Relaxed crystal structures

LaNiN3 (C2/m), relaxed in r2SCAN:
{"group": "C2/m", "cell": {"a": 10.706, "b": 3.959, "c": 7.822, "beta": 105.57}, "sites": [["La", "4i", 0.1584, 0, 0.314], ["Ni", "4i", 0.4392, 0, 0.3267], ["N", "4i", 0.3516, 0, 0.9522], ["N", "4i", 0.3701, 0, 0.5256], ["N", "4i", 0.388, 0, 0.1051]]}

LaCoN3 (C2/m), relaxed in r2SCANh:
{"group": "C2/m", "cell": {"a": 10.692, "b": 4.037, "c": 7.449, "beta": 103.28}, "sites": [["La", "4i", 0.1643, 0, 0.3007], ["Co", "4i", 0.458, 0, 0.3461], ["N", "4i", 0.3508, 0, 0.9636], ["N", "4i", 0.3668, 0, 0.5269], ["N", "4i", 0.3944, 0, 0.1217]]}

La6Pt2N (P21/c), relaxed in r2SCAN:
{"group": "P2_1/c", "cell": {"a": 6.761, "b": 7.382, "c": 12.174, "beta": 122.28}, "sites": [["La", "4e", 0.1155, 0.1917, 0.4413], ["La", "4e", 0.2509, 0.6643, 0.4362], ["La", "4e", 0.3603, 0.0357, 0.2346], ["Pt", "4e", 0.184, 0.1049, 0.7393], ["N", "2a", 0, 0, 0]]}

La6Sn3N2 (I4/mmm), relaxed in r2SCAN:
{"group": "I4/mmm", "cell": {"a": 4.997, "c": 26.428}, "sites": [["La", "4e", 0, 0, 0.3054], ["La", "8g", 0, 0.5, 0.0851], ["Sn", "2a", 0, 0, 0], ["Sn", "4e", 0, 0, 0.1752], ["N", "4e", 0, 0, 0.3938]]}

La2AgN (Cmcm), relaxed in r2SCAN:
{"group": "Cmcm", "cell": {"a": 3.689, "b": 18.827, "c": 5.252}, "sites": [["La", "4c", 0, 0.1018, 0.25], ["La", "4c", 0, 0.2925, 0.25], ["Ag", "4c", 0, 0.4622, 0.25], ["N", "4c", 0, 0.6942, 0.25]]}

La3B2N3 (P2/m), relaxed in r2SCAN:
{"group": "P2/m", "cell": {"a": 3.714, "b": 3.816, "c": 9.043, "beta": 99.44}, "sites": [["La", "1a", 0, 0, 0], ["La", "2n", 0.3864, 0.5, 0.7013], ["B", "2m", 0.1414, 0, 0.4386], ["N", "1e", 0.5, 0.5, 0], ["N", "2m", 0.1081, 0, 0.2802]]}
